Relaxed structures: amorphous Si63Sr37 oxynitride with 45% N

A learned potential made each cell by melting and quenching, and DFT then relaxed it at 0 K.

A cell of the glass, with its volume free (N26O31Si27Sr16), relaxed in r2SCAN+rVV10:
100
Lattice="11.1518 0 0 0 11.1518 0 0 0 11.1518" pbc="T T T"
O 10.993 2.938 0.045
O 7.959 10.629 0.059
N 0.577 5.586 0.222
Sr 8.886 6.373 0.247
Si 6.953 9.331 0.226
Si 1.834 9.737 0.198
Sr 8.72 2.436 0.418
O 3.101 3.594 0.62
O 1.348 8.17 0.629
Si 4.362 11.034 0.742
N 5.805 2.988 1.096
N 2.846 10.584 1.169
Si 6.572 4.519 1.514
Sr 3.508 6.065 1.642
O 8.168 4.318 1.739
N 7.311 8.61 1.705
O 5.472 0.373 1.935
Sr 0.962 3.593 2.118
Si 5.497 1.954 2.401
O 9.343 6.821 2.537
Sr 8.643 10.897 2.487
O 0.051 10.297 2.636
N 10.162 1.746 2.714
N 5.789 5.167 2.86
Si 8.24 7.93 2.921
O 1.649 1.397 3.098
O 4.08 2.267 3.126
Si 0.203 0.604 3.241
Sr 0.243 7.986 3.347
O 6.718 2.173 3.416
Sr 5.569 9.584 3.651
O 9.03 9.007 3.839
Si 3.039 1.255 3.996
Si 5.834 6.343 4.049
N 4.439 7.248 4.02
O 7.19 7.281 4.04
N 3.537 10.825 3.981
Sr 8.747 5.068 4.228
Si 10.162 2.351 4.35
N 2.085 5.742 4.335
N 10.958 3.836 4.391
O 7.36 0.105 4.755
Si 7.197 1.711 4.938
N 10.82 0.795 4.959
O 8.633 2.536 4.995
Si 3.073 6.979 5.021
O 2.192 8.482 4.979
Sr 4.445 3.847 5.099
Si 0.682 5.093 5.187
Si 2.979 9.944 5.233
O 10.734 6.38 5.29
N 2.98 2.063 5.467
O 6.223 5.576 5.612
O 4.415 9.455 5.999
Sr 8.599 9.734 6.029
O 6.193 2.225 6.059
N 1.966 10.805 6.315
Si 0.337 0.295 6.448
N 3.617 6.962 6.697
Si 2.55 1.258 6.845
N 1.081 4.653 6.794
N 6.622 7.822 7.012
Si 4.783 8.153 6.963
Si 6.784 6.089 7.118
O 8.283 5.339 7.258
O 10.653 10.279 7.258
N 0.898 1.666 7.392
O 9.92 3.204 7.546
Si 0.436 3.322 7.575
Sr 10.592 6.48 7.72
Sr 1.86 8.956 7.941
O 3.451 1.152 8.155
O 7.519 10.146 8.224
Sr 5.812 1.266 8.33
Si 8.819 4.075 8.409
Si 6.658 8.818 8.498
N 4.922 8.936 8.508
N 6.031 5.722 8.616
Sr 3.078 5.295 8.661
N 7.527 3.228 9.065
O 1.022 3.712 9.139
O 1.429 6.987 9.188
N 4.785 3.458 9.595
Si 6.258 4.237 9.552
N 9.749 4.885 9.557
Sr 9.708 10.071 9.629
N 7.078 8.061 10.031
O 2.825 9.338 10.023
Sr 1.845 1.516 10.129
O 10.404 7.834 10.147
Si 4.338 8.747 10.126
Si 5.941 6.638 10.161
Si 11.149 4.332 10.349
Si 0.661 7.115 10.632
N 4.402 7.133 10.621
O 0.669 10.545 10.554
O 4.266 1.268 10.975
Si 4.436 2.932 11.138
N 6.485 5.273 11.058
N 5.297 9.816 11.107

A cell of the glass, with its volume free (N26O33Si28Sr16), relaxed in r2SCAN+rVV10:
103
Lattice="11.3468 0 0 0 11.3468 0 0 0 11.3468" pbc="T T T"
O 4.852 1.518 0.213
O 8.752 7.609 0.234
Sr 3.269 7.604 0.468
Si 3.178 1.114 0.597
N 10.732 4.036 0.604
O 4.582 9.627 0.666
Sr 7.348 0.876 0.825
N 2.593 2.661 0.773
O 7.364 9.71 0.779
Si 9.233 3.262 1.19
N 4.736 4.302 1.177
Sr 10.646 9.935 1.22
Sr 6.853 5.994 1.321
O 1.951 5.086 1.406
O 1.067 8.184 1.599
Si 3.155 3.924 1.683
N 0.707 0.561 1.918
Si 0.362 4.662 1.864
N 3.384 0.199 2.093
O 8.216 4.155 2.079
Si 4.473 10.245 2.135
N 9.47 1.8 2.153
Si 7.323 9.747 2.436
Si 11.119 1.707 2.676
N 11.096 5.982 2.688
N 6.025 10.866 2.709
Si 0.814 7.218 2.856
O 6.734 8.279 2.912
N 8.78 10.411 2.913
Si 1.978 0.318 2.984
N 0.389 3.31 2.964
O 5.108 6.315 3.254
N 3.992 8.988 3.319
O 3.109 3.778 3.355
Si 9.068 0.621 3.478
Sr 5.688 3.785 3.719
Si 5.297 7.839 3.678
Si 1.707 3.219 4.073
Si 6.16 0.383 4.212
O 7.673 1.186 4.164
N 1.632 10.441 4.225
N 10.573 0.936 4.275
N 1.88 1.532 4.334
N 1.617 7.571 4.264
O 5.103 1.573 4.353
Si 2.563 8.984 4.378
Sr 9.653 4.69 4.45
Si 0.702 0.415 5.058
O 1.402 4.113 5.346
O 5.561 7.971 5.282
O 9.599 6.909 5.483
O 7.1 3.798 5.63
N 6.172 10.78 5.585
O 2.992 8.894 6.002
Sr 3.678 0.863 6.225
Sr 2.95 5.758 6.156
Si 6.188 9.235 6.152
Sr 0.148 8.304 6.409
O 0.764 0.449 6.649
O 9.792 3.751 6.643
Si 8.625 7.105 6.721
Sr 7.7 1.303 6.811
N 7.6 8.503 6.774
Si 6.813 4.387 7.102
Sr 0.527 2.922 7.256
N 7.976 5.703 7.425
N 5.214 4.737 7.484
O 5.226 9.261 7.505
O 1.223 6.499 7.587
Si 3.557 9.147 7.552
O 2.83 3.443 7.744
O 5.068 1.939 7.894
N 9.196 10.758 7.907
Si 9.127 4.419 7.96
O 9.553 7.837 7.976
Si 8.554 9.215 8.032
O 3.09 10.607 8.014
Si 4.399 3.393 8.171
N 7.727 3.406 8.329
Sr 5.795 7.023 8.589
N 3.401 7.818 8.558
Si 1.794 7.378 8.851
O 0.768 8.662 8.996
N 10.208 4.671 9.205
Sr 0.784 11.175 9.211
Si 8.618 11.03 9.525
N 7.393 0.878 9.613
N 7.777 9.387 9.563
O 0.159 2.384 9.689
Sr 4.906 11.084 9.659
Si 7.603 2.557 9.802
O 4.26 3.628 9.837
Sr 1.917 4.092 10.132
O 1.709 6.513 10.241
Sr 10.558 6.912 10.206
Si 10.403 3.402 10.313
O 2.704 0.279 10.67
O 9.765 11.045 10.66
N 8.919 2.767 10.896
O 6.531 3.233 10.862
O 6.229 7.506 10.888
Si 7.528 8.497 11.003
Si 4.95 3.181 11.261

A cell of the glass, with its volume free (N26O31Si27Sr16), relaxed in r2SCAN+rVV10:
100
Lattice="11.3406 0 0 0 11.3406 0 0 0 11.3406" pbc="T T T"
O 2.957 0.688 0.112
O 11.004 8.122 0.21
Sr 2.381 3.143 0.39
O 4.753 7.634 0.373
O 0.166 1.686 0.508
O 7.058 2.42 0.534
Si 3.374 6.604 0.493
O 7.796 11.104 0.597
Si 2.247 10.608 0.721
Si 6.627 0.865 0.939
N 10.141 5.695 1.148
O 3.589 9.755 1.292
Si 10.529 7.336 1.573
Si 4.346 8.391 1.918
O 1.435 11.056 2.016
N 3.19 7.052 2.14
N 1.272 4.098 2.336
O 9.463 8.286 2.321
Si 11.194 5.017 2.369
N 5.992 0.704 2.45
Sr 7.977 4.399 2.45
Sr 7.494 9.761 2.643
N 0.315 6.716 2.8
Sr 0.018 1.563 2.855
N 5.362 8.656 3.186
O 10.183 4.162 3.323
Si 1.938 7.083 3.32
Sr 3.504 11.03 3.502
O 3.401 3.219 3.83
Si 2.058 4.138 3.811
Si 6.415 1.137 4.027
O 7.117 2.69 4.044
N 2.027 8.525 4.167
O 2.342 5.712 4.268
Sr 4.871 6.41 4.573
Sr 10.528 8.499 4.61
N 1.638 0.838 4.679
N 10.323 11.094 4.712
N 7.512 11.331 4.662
N 7.659 5.145 4.863
O 1.107 3.491 5.041
N 5.046 1.224 5.054
Si 4.208 2.709 5.259
Si 6.807 3.756 5.299
Si 0.42 0.06 5.533
Sr 10.467 4.813 5.605
Si 8.889 11.223 5.585
N 5.2 4.025 5.656
Si 1.65 2.076 5.843
Si 2.013 8.692 5.813
Sr 5.949 9.639 5.92
Si 7.761 6.282 6.102
O 9.268 6.929 6.069
O 6.537 7.317 6.141
O 0.976 9.972 6.24
O 1.067 7.423 6.378
O 8.605 9.74 6.514
N 3.096 2.474 6.563
O 7.503 3.01 6.636
N 3.488 8.881 6.658
N 0.346 1.359 6.789
N 9.057 0.694 7.165
O 7.782 5.403 7.625
Sr 5.512 1.593 7.672
Si 10.32 1.653 7.84
O 0.563 5.377 7.785
Si 3.939 7.804 7.842
N 9.896 3.451 7.851
Si 8.203 3.809 7.875
Si 1.357 6.87 7.924
Si 8.311 10.672 7.919
O 6.7 10.854 7.995
N 3.012 6.48 8.147
Sr 2.759 4.008 8.441
Sr 9.6 7.741 8.36
Sr 1.669 10.862 8.536
O 5.28 7.974 8.672
Si 10.948 4.537 8.906
N 0.68 8.042 8.918
O 4.046 11.222 9.11
O 7.35 3.206 9.192
O 8.772 9.859 9.237
N 10.604 1.117 9.405
N 9.987 5.699 9.624
O 4.078 2.453 9.824
N 0.653 3.553 9.811
Sr 5.742 5.817 9.899
Sr 6.077 9.765 10.068
Si 4.127 0.923 10.33
Si 10.922 2.374 10.512
Si 1.025 8.275 10.552
Si 7.826 3.374 10.809
N 1.463 9.873 10.793
N 9.512 3.304 11.012
O 5.539 0.56 11.064
Si 9.403 5.093 11.054
O 2.061 7.119 11.054
N 7.662 5.024 11.247
Sr 10.19 10.736 11.17
O 3.8 5.17 11.262

A cell of the glass, with its volume free (N26O31Si27Sr16), relaxed in r2SCAN+rVV10:
100
Lattice="11.1485 0 0 0 11.1485 0 0 0 11.1485" pbc="T T T"
N 3.416 4.373 0.008
Si 8.058 1.133 0.064
O 8.881 6.224 0.167
O 0.496 2.245 0.266
N 6.231 4.447 0.456
Si 10.407 3.225 0.643
N 8.931 2.408 0.737
Si 8.798 9.902 0.759
N 7.541 8.779 0.96
Si 4.683 4.913 1.075
Si 6.34 9.974 1.12
O 2.298 10.99 1.199
O 4.972 6.57 1.319
Sr 3.279 8.265 1.322
Sr 2.639 2.521 1.384
O 7.58 0.139 1.469
N 10.28 9.693 1.474
Sr 0.017 6.391 1.601
O 4.816 1.183 1.668
O 10.541 4.057 2.027
Sr 8.125 4.7 1.962
N 5.388 9.78 2.505
N 4.14 4.354 2.627
O 2.129 6.445 2.563
Si 1.99 10.916 2.75
Si 4.846 0.121 2.999
Si 10.772 9.305 3.028
O 1.34 9.439 3.087
Sr 6.548 7.75 3.19
O 0.958 0.954 3.284
Sr 8.796 1.681 3.275
Si 3.175 5.51 3.372
N 10.612 7.762 3.64
N 3.312 0.04 3.806
O 4.081 6.841 4.027
O 5.786 0.891 4.136
O 7.456 3.686 4.117
N 8.38 6.194 4.199
N 10.261 10.487 4.187
Sr 5.04 3.213 4.632
Si 0.152 0.587 4.709
O 2.516 4.888 4.724
Si 9.536 7.233 4.803
O 7.949 11.078 4.909
O 10.539 1.947 5.115
Si 7.581 5.013 5.053
Sr 1.648 7.618 5.096
O 5.965 5.522 5.227
Si 4.866 6.72 5.447
Si 2.946 0.086 5.545
O 5.589 8.214 5.523
O 8.742 8.567 5.465
Si 9.193 10.148 5.49
Si 6.608 0.576 5.578
Sr 1.549 3.147 5.939
N 1.243 11.124 5.899
O 10.552 6.601 5.988
O 3.536 1.501 6.089
O 6.819 2.024 6.25
O 3.563 9.86 6.249
O 8.117 4.676 6.559
Si 5.121 9.356 6.684
N 3.913 6.609 6.78
N 6.059 10.72 6.768
N 9.722 10.714 6.964
Sr 9.161 2.371 7.245
O 11.085 4.249 7.277
Si 10.849 5.845 7.43
Si 0.216 10.773 7.484
Sr 5.046 1.796 8
Si 2.835 5.911 7.951
N 1.225 6.634 8.01
Si 7.89 5.252 8.139
Si 5.119 6.993 8.148
N 2.908 4.219 8.165
N 6.701 6.441 8.199
N 5.153 8.679 8.21
O 0.416 1.039 8.32
N 9.475 6.05 8.467
N 0.735 9.474 8.453
Sr 7.739 9.584 8.519
O 5.291 3.758 9.227
N 7.893 3.901 9.17
Si 0.98 7.976 9.223
Sr 1.072 3.144 9.277
N 4.009 6.294 9.257
Sr 3.417 10.028 9.332
Si 3.909 4.578 9.576
Si 9.897 5.935 10.113
O 3.822 1.299 10.21
Si 6.621 3.527 10.233
O 11.019 7.177 10.232
O 2.117 8.317 10.345
N 8.852 10.916 10.497
N 6.553 1.761 10.563
O 10.63 4.49 10.59
Sr 6.618 6.857 10.748
Sr 0.308 11 10.727
N 5.437 10.386 10.922
Si 5.11 0.89 11.115

A cell of the glass, with its volume free (N26O33Si28Sr16), relaxed in r2SCAN+rVV10:
103
Lattice="11.2739 0 0 0 11.2739 0 0 0 11.2739" pbc="T T T"
Si 4.007 5.603 0.342
Si 8.415 0.227 0.563
O 9.484 5.115 0.654
O 3.78 1.793 0.781
Sr 7.067 5.308 0.986
Si 2.232 1.02 1.155
Si 1.343 3.937 1.198
N 3.064 4.407 1.176
O 8.09 7.634 1.305
O 1.928 8.94 1.315
O 4.788 6.619 1.371
N 9.303 10.157 1.361
Sr 9.895 2.857 1.467
N 1.183 2.272 1.563
N 7.782 1.278 1.684
Si 4.064 3.138 1.814
O 5.604 3.576 1.78
Sr 10.333 6.902 2.019
Si 8.136 9.033 2.053
Sr 5.22 0.193 2.311
O 6.641 9.467 2.388
N 2.705 0.069 2.467
N 0.617 4.789 2.522
Sr 2.55 6.638 2.646
Si 2.126 9.821 2.742
Si 10.155 10.362 2.861
Si 7.977 1.328 3.314
O 3.721 2.672 3.322
O 9.22 8.931 3.429
N 0.467 9.953 3.386
O 7.279 5.659 3.622
N 9.461 0.404 3.7
O 8.53 2.865 3.718
N 3.155 8.866 3.698
Sr 5.72 7.499 3.818
Sr 1.645 1.728 4.103
Si 0.002 4.813 4.09
N 6.579 1.123 4.188
N 10.015 5.87 4.248
Sr 5.844 3.761 4.255
O 3.933 5.56 4.358
Si 8.412 5.844 4.825
O 10.79 3.348 4.86
O 4.477 10.946 5.037
O 1.298 5.305 5.073
Si 9.288 8.554 5.177
Si 3.629 9.488 5.206
Si 0.559 9.759 5.19
Si 9.133 3.176 5.257
Si 9.582 0.22 5.4
Si 5.658 0.695 5.466
Si 2.87 5.289 5.516
N 8.111 7.428 5.504
N 10.898 8.466 5.584
O 8.758 10.085 5.718
O 11.164 11.25 5.65
N 8.294 4.465 5.926
N 2.093 9.971 5.936
N 4.765 8.496 5.982
N 8.924 1.633 6.134
O 4.959 2.079 6.103
O 3.066 3.851 6.31
O 2.495 1.279 6.563
O 2.971 6.459 6.652
O 6.552 0.178 6.754
Si 3.594 2.422 6.926
Si 4.402 7.255 7.019
Sr 10.878 6.457 7.068
O 5.425 6.051 7.308
Si 2.08 11.083 7.263
Si 7.815 1.106 7.361
Sr 7.215 8.962 7.393
O 0.824 0.043 8.193
O 3.379 10.532 8.167
O 8.653 11.21 8.235
Sr 7.128 4.582 8.296
O 3.752 2.58 8.499
O 4.136 7.944 8.546
N 9.319 8.167 8.529
N 7.313 2 8.708
Sr 3.324 4.989 8.773
O 1.319 6.304 8.75
Si 3.357 9.218 9.201
N 9.67 5.403 9.263
Si 8.831 6.868 9.357
Sr 10.603 9.941 9.522
Si 8.139 0.786 9.644
Sr 4.896 0.925 9.912
Sr 0.502 1.849 9.852
O 7.312 6.704 9.875
N 1.759 8.79 9.85
Si 1.455 7.102 10.112
O 5.003 5.051 10.494
N 9.474 1.052 10.696
Si 10.581 5.253 10.689
N 3.987 9.776 10.685
N 7.211 10.993 10.669
O 2.775 6.507 10.934
N 0.538 4.131 10.954
O 0.088 6.828 11.023
N 1.663 0.073 11.146
Sr 6.029 8.424 11.131
Si 2.328 9.81 11.213

A cell of the glass, with its volume free (N26O31Si27Sr16), relaxed in r2SCAN+rVV10:
100
Lattice="11.1393 0 0 0 11.1393 0 0 0 11.1393" pbc="T T T"
O 0.632 0.41 0.072
Sr 3.427 8.73 0.202
Sr 7.791 7.528 0.362
Si 7.305 10.832 0.423
Sr 4.321 1.215 0.47
N 5.824 10.045 0.747
Sr 9.651 1.557 0.946
Si 6.849 2.916 1.002
N 8.243 3.861 1.014
O 7.145 1.253 1.113
O 2.158 2.207 1.066
N 8.633 10.239 1.26
Sr 0.07 9.281 1.43
Si 1.4 0.814 1.507
N 4.907 7.705 1.796
N 2.501 10.629 1.801
Sr 2.003 4.507 1.939
Si 5.636 9.177 2.191
N 9.365 7.852 2.284
O 6.108 2.899 2.534
N 0.243 0.901 2.705
Si 8.683 9.39 2.699
O 5.12 5.232 2.921
Si 4.453 6.745 3.09
N 7.066 8.949 3.201
O 4.714 10.135 3.227
O 10.508 5.366 3.419
Si 3.088 10.369 3.356
N 2.817 6.487 3.478
Si 9.981 6.902 3.491
Si 5.167 3.738 3.622
O 9.105 1.864 3.74
Sr 8.328 4.109 3.65
N 3.589 3.187 3.802
Si 10.233 0.679 3.889
O 0.23 7.767 3.94
N 9.374 10.33 3.935
Sr 7 0.536 3.962
O 2.436 9.084 4.259
O 2.96 0.492 4.431
Si 1.795 7.45 4.416
N 5.342 7.354 4.501
Si 7.074 7.771 4.462
N 8.481 6.78 4.631
Si 3.174 2.057 4.952
N 6.064 3.782 5.071
O 10.856 0.723 5.508
O 1.681 2.452 5.548
Sr 0.273 4.513 5.586
Si 5.182 8.628 5.692
Sr 3.922 5.452 5.89
O 4.872 10.171 5.916
N 1.669 6.677 5.961
N 6.875 8.541 6.023
O 9.06 4.515 6.103
Si 8.82 6.078 6.227
Sr 9.769 9.633 6.244
O 7.014 1.392 6.287
Si 5.961 2.639 6.296
N 4.227 2.08 6.363
Sr 2.592 10.164 6.502
Si 0.637 1.611 6.553
O 10.182 6.932 6.568
O 4.159 7.854 6.764
Si 0.594 7.237 7.164
O 0.695 8.857 7.217
O 11.033 2.799 7.321
O 7.728 6.451 7.402
O 1.435 0.731 7.615
Si 7.167 7.956 7.581
Si 4.149 2.605 8.01
N 5.858 2.997 8.043
Sr 8.847 2.3 8.066
O 8.182 9.061 8.119
Sr 5.817 11.089 8.139
O 3.376 4.1 8.151
Si 4.23 8.065 8.394
O 9.869 10.975 8.384
O 5.882 8.028 8.612
N 0.509 6.532 8.722
O 3.684 9.515 8.843
N 3.352 6.847 9.132
O 3.711 1.584 9.16
Si 8.941 9.985 9.315
Sr 0.839 10.139 9.283
Si 3.725 5.178 9.448
Si 6.27 3.841 9.519
O 7.861 4.205 9.456
O 5.349 5.223 9.485
Sr 1.249 2.687 9.69
Si 1.772 6.472 9.907
N 7.697 10.979 9.919
Si 10.602 7.221 10.121
N 9.867 8.776 10.1
O 10.107 3.222 10.272
N 2.427 4.968 10.52
Si 9.045 4.414 10.708
N 9.572 6.009 10.682
N 5.766 3.051 10.887
N 1.058 7.575 10.98
